Relaxed surfaces of RhV4Ti3S14 (P3)

Miller indices refer to the conventional cell with roughly a = 9.0 Å, c = 5.7 Å. A slab's termination, or an adsorbate's site, needn't be the most stable one. Unless it was free, the lattice is the bulk crystal's, which may come from another functional.

A (0001) slab (2 Rh, 28 S, 6 Ti and 8 V atoms, net moment 2.7 μB), relaxed in RPBE with the first 23 atoms held:
44
Lattice="8.9559 0 0 -4.478 7.7561 0 0 0 25.182" pbc="T T F"
Rh 0 0 6.658
S 2.006 0.426 7.638
S 7.584 1.524 7.638
S 4.478 2.585 7.626
S 3.844 5.806 7.638
S 1.295 3.634 7.737
S -1.978 4.818 7.737
S 0.683 7.06 7.737
V 5.689 1.231 9.124
V 2.699 2.213 9.124
Ti -0.703 3.334 9.109
V 5.045 4.312 9.124
Ti 1.942 5.481 9.109
Ti -1.239 6.698 9.109
V 0 0 9.251
S 0 5.171 10.54
S 3.868 0.778 10.566
S 0.653 1.834 10.605
S 6.348 2.961 10.566
S 3.218 4.018 10.566
S -3.216 6.274 10.605
S 2.564 7.405 10.605
Rh 0 0 12.077
S 1.882 0.366 13.624
S 7.698 1.447 13.624
S 4.478 2.585 13.616
S 3.854 5.943 13.624
S 1.351 3.706 13.661
S -1.944 4.733 13.661
S 0.593 7.073 13.661
V 0 0 15.048
V 5.546 1.126 15.113
V 2.68 2.39 15.113
Ti -0.465 3.264 15.084
V 5.207 4.24 15.113
Ti 1.884 5.722 15.084
Ti -1.419 6.527 15.084
S 3.775 0.776 16.499
S 0.717 1.826 16.514
S 6.397 2.881 16.499
S 3.262 4.099 16.499
S 0 5.171 16.522
S -3.256 6.222 16.514
S 2.538 7.464 16.514

A (0001) slab with H added as an adsorbate (1 H, 2 Rh, 28 S, 6 Ti and 8 V atoms, net moment 3.5 μB), relaxed in RPBE with the first 29 atoms held:
45
Lattice="8.9559 0 0 -4.478 7.7561 0 0 0 25.182" pbc="T T F"
S 3.809 0.79 6.14
S 0.703 1.827 6.119
S 6.367 2.904 6.14
S 3.258 4.062 6.14
S 0 5.171 6.113
S -3.247 6.234 6.119
S 2.544 7.451 6.119
V 0 0 7.548
Ti -0.527 3.26 7.534
Ti 1.919 5.67 7.534
Ti -1.391 6.583 7.534
V 5.593 1.148 7.554
V 2.676 2.338 7.554
V 5.165 4.27 7.554
S 1.868 0.366 9.017
S 7.705 1.435 9.017
S 1.302 3.64 8.951
S -1.976 4.809 8.951
S 3.861 5.955 9.017
S 0.675 7.063 8.951
S 4.478 2.585 9.067
Rh 0 0 10.605
S 3.868 0.778 12.116
S 0.653 1.834 12.077
S 6.348 2.961 12.116
S 3.218 4.018 12.116
S 0 5.171 12.142
S -3.216 6.274 12.077
S 2.564 7.405 12.077
V 2.734 2.211 13.533
V 5.047 4.346 13.521
V 4.457 7.75 13.479
V 5.699 1.28 13.561
Ti -0.683 3.346 13.558
Ti 1.941 5.452 13.58
Ti -1.215 6.689 13.582
S 1.296 3.61 14.944
S -1.976 4.825 14.937
S 0.701 7.062 14.933
S 1.946 0.4 15.002
S 7.585 1.529 15.018
S 4.474 2.604 15.047
S 3.824 5.815 15.032
Rh 4.313 7.732 16.145
H 2.99 7.426 16.935

A (0001) slab (2 Rh, 28 S, 6 Ti and 8 V atoms, net moment 2.7 μB), relaxed in RPBE with the first 29 atoms held:
44
Lattice="8.9559 0 0 -4.478 7.7561 0 0 0 25.182" pbc="T T F"
S 3.809 0.79 6.14
S 0.703 1.827 6.119
S 6.367 2.904 6.14
S 3.258 4.062 6.14
S 0 5.171 6.113
S -3.247 6.234 6.119
S 2.544 7.451 6.119
V 0 0 7.548
Ti -0.527 3.26 7.534
Ti 1.919 5.67 7.534
Ti -1.391 6.583 7.534
V 5.593 1.148 7.554
V 2.676 2.338 7.554
V 5.165 4.27 7.554
S 1.868 0.366 9.017
S 7.705 1.435 9.017
S 1.302 3.64 8.951
S -1.976 4.809 8.951
S 3.861 5.955 9.017
S 0.675 7.063 8.951
S 4.478 2.585 9.067
Rh 0 0 10.605
S 3.868 0.778 12.116
S 0.653 1.834 12.077
S 6.348 2.961 12.116
S 3.218 4.018 12.116
S 0 5.171 12.142
S -3.216 6.274 12.077
S 2.564 7.405 12.077
V 0 0.001 13.437
V 5.724 1.266 13.545
V 2.713 2.164 13.546
V 4.999 4.324 13.545
Ti -0.715 3.36 13.576
Ti 1.93 5.458 13.576
Ti -1.207 6.698 13.579
S 1.289 3.618 14.938
S -1.988 4.833 14.939
S 0.705 7.067 14.938
S 7.579 1.537 15.05
S 4.479 2.586 15.044
S 3.838 5.797 15.05
S 2.018 0.425 15.05
Rh 0 0.001 16.013
